Relaxed structures from a DFT study of an O vacancy in amorphous In-Ga oxide (In:Ga = 1:5)

They can include metastable forms and reference structures, such as a clean host or a free molecule. Learned potentials proposed many of the starting structures, and made any amorphous part.

A periodic cell (Ga60In12O107, charge +2), relaxed in HSE06:
179
Lattice="12.9607 0 0 0 12.9607 0 0 0 12.9607" pbc="T T T"
Ga 5.294 1.117 0.315
O 0.198 2.249 0.261
O 3.269 4.976 0.258
O 4.738 12.232 0.314
Ga 8.237 0.227 0.497
Ga 12.133 3.823 0.466
O 10.648 9.808 0.472
O 5.342 3.051 0.726
Ga 2.948 11.889 0.686
Ga 4.579 6.176 0.849
Ga 11.258 11.535 0.829
O 0.687 4.939 0.966
O 10.906 6.841 1.026
O 7.76 7.317 1.094
O 3.679 7.738 1.051
Ga 9.483 3.006 1.188
O 2.722 10.148 1.162
O 8.067 4.159 1.262
O 1.099 7.83 1.343
In 12.171 8.635 1.414
O 5.792 9.627 1.368
O 8.631 1.518 1.721
O 2.607 2.601 1.687
Ga 5.798 11.463 1.658
O 12.689 10.67 1.812
Ga 0.882 1.569 1.865
O 10.865 4.043 1.944
O 7.352 12.324 1.882
O 1.937 12.858 1.883
O 5.782 5.524 2.03
Ga 6.399 3.816 2.109
Ga 4.111 9.368 2.127
O 5.338 0.989 2.23
Ga 1.769 4.196 2.228
O 10.169 11.81 2.309
Ga 10.512 5.824 2.48
O 12.516 0.433 2.63
Ga 3.961 2.066 2.788
Ga 2.083 7.332 2.829
Ga 0.645 11.856 2.809
Ga 7.626 7.358 2.908
O 2.719 5.552 3.022
O 4.554 11.198 2.979
O 0.539 3.067 3.071
Ga 7.339 0.93 3.192
O 11.252 8.573 3.335
O 8.058 9.159 3.422
In 9.848 10.087 3.393
O 9.011 6.212 3.532
O 3.424 8.454 3.537
O 6.939 2.819 3.597
O 11.848 5.747 3.718
In 10.807 0.197 3.786
O 4.478 3.479 3.858
O 8.885 0.782 4.231
O 3.319 1.045 4.209
O 6.285 7.406 4.192
In 11.966 3.688 4.308
O 0.952 7.429 4.256
Ga 4.484 12.493 4.281
Ga 3.678 5.049 4.571
Ga 12.02 7.406 4.602
O 0.731 11.454 4.592
O 6.216 0.153 4.653
O 9.978 3.853 4.96
Ga 7.121 9.32 5.058
O 10.792 11.212 5.074
O 11.405 1.585 5.22
Ga 5.999 3.183 5.202
Ga 9.53 5.58 5.283
Ga 4.065 8.337 5.254
O 2.522 3.956 5.635
O 5.454 4.986 5.64
Ga 12.468 10.464 5.613
O 7.942 10.896 5.609
Ga 3.15 2.205 5.673
O 3.484 6.578 5.657
O 5.397 9.507 5.718
O 3.712 11.754 5.713
Ga 6.683 6.589 5.799
In 9.221 2.012 5.87
O 10.776 6.758 5.939
Ga 1.456 7.78 6.019
O 12.607 8.682 5.967
O 7.928 8.012 6.087
O 12.782 3.719 6.247
Ga 7.035 12.438 6.17
In 1.845 12.209 6.344
O 4.839 2.286 6.44
O 8.053 5.487 6.417
O 2.732 9.019 6.386
O 7.389 2.82 6.478
Ga 9.561 11.432 6.594
O 2.088 1.251 6.783
O 8.632 0.089 6.851
Ga 12.001 2.2 6.889
O 0.669 6.37 6.893
Ga 1.328 4.635 6.991
Ga 4.49 5.642 7.247
O 0.248 11.111 7.171
O 5.611 7.098 7.279
O 9.799 9.68 7.339
In 4.343 10.559 7.305
O 10.334 2.404 7.639
O 5.903 12.091 7.621
Ga 7.544 4.216 7.657
Ga 8.672 8.314 7.685
In 11.751 7.051 7.754
O 12.867 1.015 7.954
O 10.786 11.794 8.046
O 2.976 5.156 8.084
O 2.634 11.368 8.219
Ga 5.056 2.603 8.263
O 5.769 4.35 8.32
Ga 1.589 1.757 8.535
O 1.03 3.604 8.612
O 9.678 7.097 8.634
Ga 1.202 10.277 8.579
O 12.148 8.871 8.808
O 7.389 9.064 8.821
Ga 10.839 10.109 8.805
Ga 5.897 7.913 8.94
Ga 12.15 12.632 8.907
O 3.399 2.407 9.011
O 8.806 4.255 9.021
O 4.645 9.419 9.094
O 1.73 8.63 9.245
Ga 6.173 12.758 9.311
O 6.187 1.656 9.427
Ga 9.996 2.775 9.388
O 12.463 6.123 9.498
Ga 2.776 4.112 9.604
O 7.006 6.48 9.734
Ga 8.775 5.985 9.779
O 4.511 6.88 9.787
O 0.126 11.274 9.827
O 7.743 11.98 9.979
Ga 12.787 4.434 10.136
O 11.035 0.35 10.215
O 1.481 0.939 10.163
O 11.644 2.999 10.169
Ga 3.194 8.06 10.175
Ga 7.809 10.083 10.333
O 4.571 12.31 10.255
O 8.818 1.721 10.376
O 9.853 10.398 10.35
Ga 5.642 5.463 10.55
In 0.142 7.967 10.505
Ga 9.309 12.805 10.624
Ga 4.573 10.501 10.698
O 4.242 4.27 10.788
Ga 3.065 0.433 10.873
Ga 7.172 2.357 10.936
O 1.524 4.368 10.981
O 6.874 4.117 11.322
O 6.209 10.065 11.358
O 11.267 7.907 11.471
O 3.464 9.296 11.527
O 9.238 5.804 11.554
O 1.876 7.166 11.621
O 8.34 8.782 11.633
Ga 0.585 11.298 11.636
In 11.926 1.393 11.762
Ga 10.075 9.248 11.822
O 2.277 12.03 11.934
O 12.124 5.034 11.961
O 3.876 1.631 12.081
O 0.623 9.508 12.074
Ga 10.862 6.306 12.223
O 6.915 1.08 12.334
O 5.768 6.513 12.299
Ga 4.017 3.459 12.444
Ga 1.619 5.51 12.431
O 9.488 12.431 12.438
O 12.335 12.367 12.544
O 10.602 2.701 12.755
In 7.605 5.561 12.845
In 6.614 8.549 12.78
Ga 2.194 8.72 12.937

A periodic cell (Ga60In12O107, charge +2), relaxed in r2SCAN:
179
Lattice="12.9607 0 0 0 12.9607 0 0 0 12.9607" pbc="T T T"
O 4.695 11.969 0.115
O 12.826 2.332 0.325
O 3.389 4.911 0.265
Ga 5.316 0.81 0.397
O 10.53 9.772 0.422
Ga 8.463 0.458 0.509
Ga 12.287 4.068 0.615
Ga 11.049 11.542 0.706
Ga 2.93 11.927 0.739
O 5.243 2.865 0.927
Ga 4.577 6.205 0.855
O 10.923 6.876 0.947
O 0.803 5.12 0.956
O 7.851 7.144 1.026
O 3.703 7.766 1.038
Ga 9.376 2.991 1.227
O 2.736 10.184 1.241
O 7.894 4.065 1.338
In 12.146 8.673 1.312
O 5.913 9.458 1.293
O 1.099 7.938 1.389
O 2.408 2.644 1.647
O 10.728 4.166 1.65
Ga 0.752 1.626 1.843
O 12.495 10.704 1.815
O 7.235 12.539 1.823
O 1.836 12.886 1.858
O 8.846 1.464 2.061
O 5.805 5.571 2.127
Ga 4.199 9.417 2.111
O 4.758 0.621 2.198
Ga 6.222 3.728 2.247
Ga 1.754 4.277 2.273
Ga 6.605 10.884 2.266
O 10.057 11.862 2.255
Ga 10.374 5.922 2.388
O 12.466 0.498 2.653
Ga 3.797 2.073 2.691
Ga 7.242 6.764 2.703
Ga 0.537 11.868 2.747
Ga 2.059 7.398 2.847
O 0.34 3.236 2.937
O 2.761 5.617 2.995
O 4.947 10.95 3.094
Ga 7.488 0.847 3.307
O 11.095 8.486 3.252
O 7.801 9.858 3.329
In 9.856 10.116 3.349
O 8.856 6.099 3.474
O 3.42 8.483 3.517
O 6.913 2.672 3.637
O 4.533 3.529 3.614
O 11.693 5.731 3.639
In 10.756 0.232 3.754
Ga 4.505 12.539 4.031
O 6.321 7.485 4.105
O 3.218 1.119 4.199
O 0.88 7.342 4.253
In 11.895 3.712 4.358
O 8.873 0.552 4.481
Ga 3.732 5.053 4.518
Ga 11.932 7.39 4.55
O 0.653 11.452 4.528
O 6.216 0.16 4.628
O 9.882 3.792 4.918
Ga 7.058 9.386 5.022
O 10.724 11.23 5.058
O 11.411 1.606 5.234
Ga 6.002 3.104 5.222
Ga 9.481 5.538 5.235
Ga 3.97 8.362 5.261
O 5.482 4.943 5.524
O 3.721 11.757 5.499
O 2.525 3.975 5.55
O 3.529 6.563 5.648
Ga 12.398 10.504 5.612
Ga 3.084 2.203 5.678
Ga 6.702 6.623 5.722
O 5.365 9.424 5.763
O 10.749 6.69 5.91
O 7.994 8.037 5.912
O 12.505 8.701 5.889
O 7.824 10.882 5.851
In 9.221 1.962 5.977
Ga 1.314 7.845 6.008
In 1.861 12.214 6.192
Ga 6.989 12.507 6.217
O 12.79 3.756 6.25
O 2.611 9.057 6.335
O 4.789 2.285 6.417
O 8.028 5.493 6.4
O 7.365 2.789 6.516
Ga 9.498 11.446 6.626
O 1.982 1.269 6.752
Ga 12.033 2.217 6.9
O 0.647 6.395 6.922
O 8.57 0.105 7.02
Ga 1.342 4.663 6.989
O 0.256 11.134 7.126
Ga 4.486 5.62 7.187
O 5.688 7.006 7.236
In 4.349 10.645 7.235
O 9.862 9.651 7.274
Ga 8.698 8.304 7.556
O 5.773 12.229 7.596
O 10.369 2.476 7.653
Ga 7.496 4.23 7.651
In 11.708 6.982 7.778
O 12.819 1.048 8.024
O 2.968 5.126 8.047
O 10.798 11.782 8.013
O 2.647 11.501 8.109
Ga 5.03 2.581 8.258
O 5.712 4.343 8.275
Ga 1.573 1.726 8.54
O 0.987 3.602 8.629
O 9.645 7.062 8.563
Ga 1.246 10.402 8.554
O 7.421 9.021 8.706
O 12.159 8.816 8.788
Ga 10.878 10.083 8.758
Ga 5.908 7.904 8.852
O 4.689 9.361 8.86
Ga 12.098 12.654 8.947
O 3.363 2.403 8.983
O 8.736 4.223 9.029
O 1.783 8.797 9.288
Ga 6.088 12.726 9.324
Ga 9.911 2.718 9.396
O 6.102 1.63 9.457
O 12.442 6.081 9.54
Ga 2.728 4.101 9.594
Ga 8.749 5.979 9.733
O 6.978 6.449 9.744
O 4.495 6.968 9.808
O 0.106 11.297 9.825
Ga 3.454 8.504 9.985
O 7.649 11.903 9.963
O 10.938 0.319 10.226
O 1.482 0.939 10.175
O 8.7 1.59 10.234
Ga 12.743 4.383 10.184
Ga 7.759 10.015 10.241
O 11.512 2.988 10.278
O 9.838 10.42 10.285
O 4.542 12.307 10.313
Ga 5.547 5.516 10.534
In 0.232 7.974 10.49
Ga 9.241 12.67 10.61
O 4.205 4.259 10.772
Ga 3.057 0.444 10.885
Ga 7.137 2.264 10.953
O 1.504 4.36 11.008
O 6.194 9.92 11.298
O 6.741 4.008 11.363
O 11.293 7.909 11.402
O 9.248 5.72 11.492
O 8.372 8.646 11.46
Ga 4.663 10.881 11.532
O 3.489 9.441 11.591
O 1.842 7.219 11.715
Ga 10.068 9.23 11.726
Ga 0.537 11.351 11.658
In 11.617 1.426 11.851
O 12.022 4.948 11.98
O 2.222 12.074 11.982
O 3.957 1.557 12.118
Ga 10.851 6.316 12.149
O 0.577 9.559 12.131
O 5.774 6.421 12.321
O 6.939 1.079 12.437
Ga 4.173 3.377 12.429
Ga 1.797 5.54 12.393
O 9.389 12.22 12.451
O 12.256 12.413 12.554
O 9.781 2.004 12.715
In 6.705 8.404 12.68
In 7.623 5.372 12.751
Ga 2.201 8.755 12.937

A periodic cell (Ga60In12O107, charge +2), relaxed in HSE06:
179
Lattice="12.9607 0 0 0 12.9607 0 0 0 12.9607" pbc="T T T"
O 4.669 11.989 0.111
O 3.386 4.918 0.25
O 12.807 2.321 0.324
Ga 5.29 0.833 0.385
O 10.558 9.781 0.422
Ga 8.422 0.439 0.507
Ga 12.273 4.058 0.604
Ga 11.075 11.54 0.73
Ga 2.911 11.92 0.736
O 5.245 2.881 0.895
O 0.796 5.1 0.936
Ga 4.571 6.208 0.852
O 10.923 6.88 0.957
O 7.835 7.133 1.03
O 3.694 7.765 1.027
Ga 9.35 2.995 1.209
O 2.734 10.178 1.229
O 7.88 4.081 1.339
In 12.137 8.676 1.345
O 5.907 9.454 1.302
O 1.085 7.947 1.395
O 10.71 4.165 1.629
O 2.39 2.635 1.673
Ga 0.736 1.626 1.842
O 12.527 10.706 1.808
O 7.253 12.505 1.841
O 1.839 12.886 1.865
O 8.783 1.478 2.017
O 5.793 5.572 2.125
Ga 4.186 9.411 2.103
O 4.789 0.65 2.194
Ga 6.199 3.726 2.241
Ga 1.734 4.273 2.265
Ga 6.594 10.871 2.285
O 10.094 11.857 2.282
Ga 10.375 5.904 2.383
O 12.474 0.493 2.67
Ga 3.788 2.065 2.698
Ga 7.244 6.738 2.705
Ga 0.549 11.871 2.757
O 0.311 3.245 2.924
Ga 2.043 7.398 2.85
O 2.723 5.611 3.002
O 4.927 10.958 3.08
Ga 7.488 0.846 3.301
O 11.088 8.515 3.267
O 7.798 9.857 3.348
In 9.84 10.128 3.37
O 8.864 6.088 3.47
O 3.418 8.47 3.505
O 6.884 2.665 3.632
O 4.516 3.54 3.58
O 11.676 5.735 3.649
In 10.787 0.215 3.791
Ga 4.522 12.536 4.04
O 6.349 7.467 4.112
O 3.249 1.111 4.21
O 0.861 7.353 4.252
O 8.902 0.602 4.449
In 11.908 3.722 4.371
Ga 3.728 5.038 4.502
O 0.657 11.464 4.537
O 6.239 0.134 4.626
Ga 11.917 7.399 4.553
O 9.909 3.797 4.931
Ga 7.063 9.373 5.038
O 10.729 11.227 5.069
O 11.423 1.606 5.243
Ga 6.025 3.103 5.231
Ga 9.492 5.539 5.23
Ga 3.963 8.348 5.251
O 5.487 4.925 5.514
O 3.734 11.752 5.504
O 2.546 3.963 5.565
O 3.557 6.546 5.624
Ga 12.41 10.513 5.619
Ga 3.103 2.192 5.689
Ga 6.705 6.617 5.73
O 5.36 9.41 5.75
O 10.755 6.69 5.919
O 7.985 8.035 5.945
O 12.497 8.713 5.883
O 7.836 10.871 5.853
In 9.239 1.966 5.971
Ga 1.288 7.853 6.007
O 12.809 3.747 6.244
In 1.881 12.203 6.196
Ga 7.003 12.493 6.218
O 2.608 9.032 6.32
O 4.813 2.268 6.409
O 8.032 5.481 6.381
O 7.391 2.788 6.509
Ga 9.508 11.437 6.636
O 1.997 1.251 6.75
Ga 12.04 2.22 6.904
O 0.637 6.396 6.915
O 8.591 0.098 6.988
Ga 1.35 4.67 6.988
O 0.286 11.13 7.123
Ga 4.491 5.599 7.161
O 5.688 6.986 7.241
In 4.366 10.638 7.224
O 9.846 9.655 7.302
Ga 7.506 4.23 7.641
Ga 8.694 8.304 7.582
O 5.796 12.209 7.601
O 10.374 2.472 7.652
In 11.702 6.972 7.788
O 12.826 1.056 8.028
O 2.971 5.152 8.04
O 10.827 11.768 8.004
O 2.671 11.484 8.096
O 5.722 4.329 8.241
Ga 5.042 2.578 8.251
Ga 1.587 1.736 8.529
O 0.995 3.608 8.62
O 9.637 7.044 8.562
Ga 1.262 10.42 8.563
O 7.421 9.003 8.743
Ga 5.901 7.894 8.85
O 12.144 8.799 8.793
O 4.691 9.354 8.838
Ga 10.882 10.081 8.769
O 3.368 2.441 8.947
Ga 12.095 12.667 8.949
O 8.741 4.222 9.021
O 1.777 8.812 9.295
Ga 6.086 12.717 9.329
Ga 9.914 2.719 9.392
O 6.097 1.62 9.456
O 12.443 6.08 9.537
Ga 2.733 4.119 9.578
Ga 8.741 5.968 9.738
O 6.972 6.434 9.742
O 4.5 6.995 9.836
O 0.111 11.313 9.82
Ga 3.455 8.528 9.976
O 7.649 11.9 9.974
O 1.519 0.937 10.149
O 10.929 0.321 10.224
O 8.694 1.597 10.229
Ga 12.741 4.385 10.183
O 11.511 2.989 10.276
Ga 7.756 10.015 10.264
O 9.843 10.411 10.289
O 4.546 12.301 10.324
In 0.227 7.979 10.487
Ga 5.539 5.542 10.556
Ga 9.231 12.685 10.622
O 4.208 4.275 10.762
Ga 3.061 0.433 10.896
Ga 7.132 2.264 10.952
O 1.505 4.377 10.99
O 6.189 9.915 11.317
O 6.745 4.008 11.363
O 11.293 7.908 11.407
O 9.237 5.743 11.5
O 8.374 8.683 11.504
Ga 4.666 10.881 11.549
O 3.479 9.456 11.583
O 1.813 7.222 11.723
Ga 10.082 9.237 11.732
Ga 0.527 11.355 11.655
In 11.587 1.425 11.857
O 12.003 4.945 11.977
O 2.201 12.088 11.989
O 3.945 1.572 12.109
O 0.58 9.567 12.111
Ga 10.848 6.323 12.159
O 5.781 6.427 12.331
O 6.918 1.072 12.428
Ga 4.173 3.391 12.411
Ga 1.791 5.541 12.385
O 9.383 12.238 12.453
O 12.24 12.416 12.547
O 9.775 2.026 12.7
In 7.618 5.371 12.749
In 6.712 8.409 12.701
Ga 2.185 8.757 12.929

A periodic cell (Ga60In12O107, charge +2), relaxed in r2SCAN:
179
Lattice="12.9607 0 0 0 12.9607 0 0 0 12.9607" pbc="T T T"
O 12.844 2.295 0.086
O 4.867 11.804 0.062
O 3.193 5.103 0.246
Ga 5.409 1.111 0.289
Ga 11.898 3.888 0.357
O 10.626 9.917 0.461
Ga 8.263 0.087 0.557
O 7.779 11.13 0.654
O 5.237 2.992 0.818
Ga 4.512 6.304 0.779
Ga 3.117 12.302 0.848
O 3.629 7.913 0.92
O 0.48 4.962 0.964
O 10.896 6.943 0.979
O 7.864 7.213 1.029
Ga 11.43 11.89 1.137
O 2.428 2.779 1.31
Ga 9.321 3.024 1.267
In 12.223 8.724 1.281
O 5.756 9.41 1.316
O 7.825 4.091 1.376
O 1.115 7.84 1.503
Ga 6.092 11.299 1.459
O 4.207 0.624 1.644
Ga 0.463 1.538 1.682
O 2.659 10.632 1.714
O 6.68 0.186 1.771
O 1.607 0.066 1.857
O 8.866 1.39 1.866
In 9.05 9.983 1.901
O 10.757 4.083 1.959
O 11.882 0.578 2.096
O 5.709 5.746 2.095
Ga 1.593 4.21 2.173
Ga 4.123 9.478 2.183
O 12.565 10.741 2.238
O 9.93 11.799 2.23
Ga 6.07 3.908 2.251
Ga 10.477 5.898 2.422
Ga 3.584 2.066 2.551
Ga 1.255 11.433 2.708
Ga 7.348 7.108 2.803
O 0.479 2.942 3.012
Ga 2.019 7.319 2.978
O 5 11.12 2.997
O 2.533 5.515 3.081
Ga 7.416 1.077 3.239
O 7.91 8.957 3.226
O 11.378 8.697 3.293
O 4.404 3.51 3.402
O 8.93 6.19 3.476
O 3.494 8.369 3.506
O 6.848 2.835 3.642
In 10.624 0.244 3.667
O 11.842 5.786 3.655
O 3.353 1.045 4.096
In 11.904 3.668 4.231
Ga 12.063 10.257 4.223
Ga 4.543 12.46 4.194
O 6.214 7.309 4.315
O 8.764 0.717 4.403
O 0.944 7.515 4.449
Ga 3.667 4.891 4.484
O 0.756 11.289 4.469
Ga 12.011 7.436 4.581
O 6.154 0.337 4.689
O 9.918 3.826 4.904
Ga 7.194 9.36 4.901
O 10.875 11.507 4.966
O 11.394 1.602 5.121
Ga 9.479 5.554 5.179
Ga 4.276 8.196 5.178
Ga 6.025 3.018 5.307
O 7.838 11.007 5.386
O 2.521 3.79 5.546
O 3.605 11.665 5.514
Ga 3.125 2.033 5.634
O 5.332 4.756 5.556
O 3.467 6.46 5.602
O 5.5 9.48 5.64
O 12.272 9.074 5.69
In 9.257 2.014 5.926
O 10.761 6.712 5.864
Ga 6.87 6.763 5.925
Ga 1.815 7.462 6.093
O 8.089 8.185 6.09
O 12.774 3.687 6.198
Ga 9.473 11.439 6.155
In 1.662 11.986 6.222
Ga 7.016 12.534 6.168
O 8.039 5.446 6.381
O 2.911 8.877 6.356
O 4.788 2.162 6.464
O 7.398 2.742 6.573
O 2.03 1.067 6.677
Ga 12.037 2.113 6.814
O 0.725 6.249 6.899
O 8.702 12.954 6.917
Ga 1.366 4.485 6.959
Ga 4.557 5.471 7.179
O 5.619 6.997 7.245
In 4.357 10.52 7.154
Ga 11.795 9.782 7.295
O 9.964 10.066 7.33
O 5.836 12.124 7.544
O 10.402 2.484 7.586
O 0.004 11.177 7.636
Ga 7.535 4.204 7.688
In 11.656 6.599 7.696
Ga 8.881 8.579 7.708
O 12.825 0.915 7.901
O 3.022 4.986 8.029
O 2.614 11.362 8.025
Ga 5.013 2.519 8.292
O 5.742 4.276 8.298
Ga 1.586 1.655 8.402
O 9.66 7.108 8.534
O 12.166 8.481 8.487
O 1.039 3.482 8.597
O 7.467 9.085 8.771
O 4.688 9.317 8.845
Ga 1.355 10.342 8.795
Ga 5.957 7.899 8.895
O 8.85 4.292 8.979
O 3.35 2.255 9.063
Ga 12.645 12.612 9.249
Ga 9.977 2.747 9.331
O 1.787 8.63 9.263
Ga 6.059 12.686 9.294
O 6.154 1.593 9.403
O 12.425 5.877 9.433
Ga 2.768 4.034 9.634
Ga 8.753 6.04 9.73
O 6.97 6.438 9.694
O 4.508 6.914 9.828
O 1.424 0.613 9.923
O 11.086 0.175 10.031
Ga 3.48 8.425 9.969
O 7.563 11.974 10.055
O 8.829 1.616 10.197
O 11.57 2.868 10.222
Ga 12.747 4.242 10.192
In 0.134 7.76 10.248
O 0.328 11.074 10.158
O 4.481 12.247 10.244
Ga 7.787 10.09 10.332
O 9.682 10.676 10.403
Ga 9.339 12.578 10.51
Ga 5.564 5.448 10.578
Ga 3.053 0.448 10.806
Ga 7.226 2.281 10.87
O 4.184 4.213 10.857
O 1.484 4.257 11.013
O 6.894 4.066 11.234
O 6.096 9.765 11.185
O 11.379 8.065 11.414
O 9.242 5.875 11.496
O 3.314 9.448 11.53
Ga 4.611 10.804 11.462
O 8.454 8.742 11.57
O 1.569 7.137 11.697
Ga 10.157 9.452 11.674
In 11.358 1.298 11.873
O 12.061 5.119 11.887
Ga 0.722 11.299 11.948
O 3.922 1.601 11.99
O 2.362 12.17 12.107
Ga 10.839 6.463 12.153
O 6.985 1.095 12.295
O 5.783 6.429 12.304
O 9.677 12.932 12.349
Ga 1.456 5.468 12.438
Ga 3.793 3.394 12.597
O 0.625 9.611 12.63
O 12.354 12.367 12.596
O 10.262 2.983 12.664
In 6.711 8.452 12.699
In 7.637 5.396 12.78
Ga 2.132 8.525 12.889

A periodic cell (Ga60In12O107, charge +2), relaxed in HSE06:
179
Lattice="12.9607 0 0 0 12.9607 0 0 0 12.9607" pbc="T T T"
O 12.797 2.271 0.111
O 4.853 11.819 0.067
O 3.225 5.024 0.202
Ga 5.39 1.108 0.297
Ga 11.876 3.874 0.348
Ga 8.23 0.128 0.523
O 10.618 9.882 0.48
O 7.776 11.186 0.69
O 5.225 2.992 0.782
Ga 4.501 6.273 0.771
O 0.484 4.939 0.937
O 3.625 7.879 0.911
Ga 3.096 12.291 0.866
O 10.914 6.951 0.979
O 7.831 7.193 1.024
Ga 9.298 3.035 1.244
Ga 11.504 11.924 1.212
In 12.221 8.726 1.298
O 5.748 9.432 1.29
O 7.795 4.085 1.357
O 2.256 2.693 1.47
O 1.114 7.857 1.518
Ga 6.078 11.324 1.459
O 4.167 0.642 1.619
Ga 0.511 1.569 1.713
O 2.669 10.611 1.723
O 6.64 0.223 1.764
O 8.836 1.401 1.831
O 1.595 0.022 1.878
O 10.717 4.114 1.908
In 9.06 10.047 1.892
O 5.669 5.719 2.083
O 11.941 0.577 2.171
Ga 6.039 3.9 2.235
Ga 1.501 4.205 2.237
Ga 4.131 9.467 2.17
O 12.589 10.718 2.261
O 9.99 11.808 2.257
Ga 10.505 5.903 2.416
Ga 3.547 2.05 2.57
Ga 1.276 11.402 2.737
Ga 7.417 7.144 2.809
Ga 2.02 7.319 2.979
O 4.999 11.124 2.992
O 0.354 2.983 3.06
O 2.5 5.508 3.076
Ga 7.422 1.085 3.225
O 7.947 8.994 3.21
O 11.411 8.686 3.314
O 4.378 3.504 3.367
O 8.97 6.211 3.476
O 3.504 8.362 3.494
O 6.814 2.824 3.626
In 10.655 0.242 3.709
O 11.843 5.774 3.667
O 3.381 1.025 4.115
Ga 12.077 10.238 4.248
Ga 4.564 12.447 4.21
In 11.864 3.68 4.302
O 6.277 7.323 4.293
O 8.786 0.748 4.373
Ga 3.655 4.875 4.46
O 0.951 7.513 4.452
O 0.776 11.258 4.493
Ga 12.022 7.425 4.593
O 6.178 0.307 4.69
O 9.893 3.83 4.92
Ga 7.205 9.355 4.888
O 10.889 11.494 4.981
O 11.367 1.595 5.176
Ga 9.485 5.564 5.179
Ga 4.258 8.207 5.174
Ga 6.038 3.025 5.303
O 7.848 10.992 5.398
O 2.518 3.771 5.535
O 5.317 4.747 5.524
O 3.62 11.646 5.519
Ga 3.137 2.018 5.643
O 3.475 6.457 5.568
O 5.506 9.461 5.629
O 12.27 9.06 5.713
In 9.254 1.997 5.935
O 10.785 6.687 5.877
Ga 6.883 6.79 5.922
Ga 1.824 7.441 6.085
O 8.098 8.203 6.101
O 12.757 3.681 6.229
Ga 9.482 11.424 6.158
In 1.683 11.967 6.229
Ga 7.022 12.514 6.171
O 4.805 2.161 6.449
O 8.037 5.464 6.366
O 2.912 8.857 6.359
O 7.413 2.761 6.558
O 2.041 1.044 6.674
Ga 12.022 2.113 6.854
Ga 1.363 4.48 6.943
O 0.725 6.242 6.887
O 8.708 12.946 6.891
Ga 4.566 5.466 7.141
In 4.369 10.515 7.149
O 5.618 6.996 7.225
Ga 11.807 9.782 7.312
O 9.977 10.067 7.344
O 5.844 12.111 7.548
O 10.382 2.476 7.6
Ga 7.551 4.22 7.671
In 11.672 6.619 7.707
Ga 8.888 8.588 7.721
O 0.01 11.175 7.65
O 12.839 0.921 7.917
O 3.023 5.019 7.991
O 2.617 11.328 8.014
Ga 5.029 2.529 8.273
O 5.756 4.279 8.252
Ga 1.608 1.654 8.392
O 9.671 7.115 8.534
O 12.191 8.483 8.502
O 1.058 3.479 8.573
O 7.477 9.079 8.787
O 4.697 9.325 8.83
Ga 1.349 10.346 8.811
Ga 5.96 7.908 8.87
O 3.36 2.294 9.013
O 8.85 4.307 8.975
Ga 9.969 2.76 9.34
O 1.786 8.647 9.309
Ga 12.652 12.63 9.263
Ga 6.052 12.682 9.296
O 6.144 1.588 9.393
O 12.437 5.882 9.43
Ga 2.748 4.05 9.573
Ga 8.764 6.05 9.729
O 6.982 6.441 9.658
O 4.531 6.951 9.826
O 1.455 0.618 9.911
O 11.09 0.174 10.047
Ga 3.495 8.452 9.969
O 7.562 11.972 10.043
O 8.816 1.625 10.179
O 11.569 2.874 10.213
Ga 12.729 4.255 10.211
O 0.342 11.104 10.169
In 0.139 7.746 10.268
Ga 7.784 10.092 10.347
O 4.479 12.243 10.258
O 9.672 10.672 10.424
Ga 5.588 5.49 10.547
Ga 9.336 12.574 10.505
Ga 3.047 0.427 10.828
O 4.208 4.252 10.751
Ga 7.22 2.28 10.855
O 1.487 4.271 10.975
O 6.871 4.062 11.234
O 6.097 9.773 11.2
O 11.364 8.057 11.396
O 9.222 5.896 11.503
O 3.327 9.445 11.542
Ga 4.615 10.806 11.48
O 8.439 8.764 11.603
O 1.557 7.111 11.722
Ga 10.151 9.448 11.693
In 11.334 1.288 11.887
O 12.026 5.106 11.883
O 3.921 1.625 11.959
Ga 0.707 11.295 11.965
O 2.344 12.175 12.126
Ga 10.83 6.467 12.16
O 6.951 1.101 12.277
O 5.78 6.424 12.293
O 9.642 12.957 12.324
Ga 3.947 3.435 12.433
Ga 1.491 5.426 12.437
O 10.239 2.97 12.646
O 0.627 9.603 12.63
O 12.331 12.351 12.615
In 6.696 8.441 12.701
In 7.622 5.391 12.777
Ga 2.125 8.508 12.893
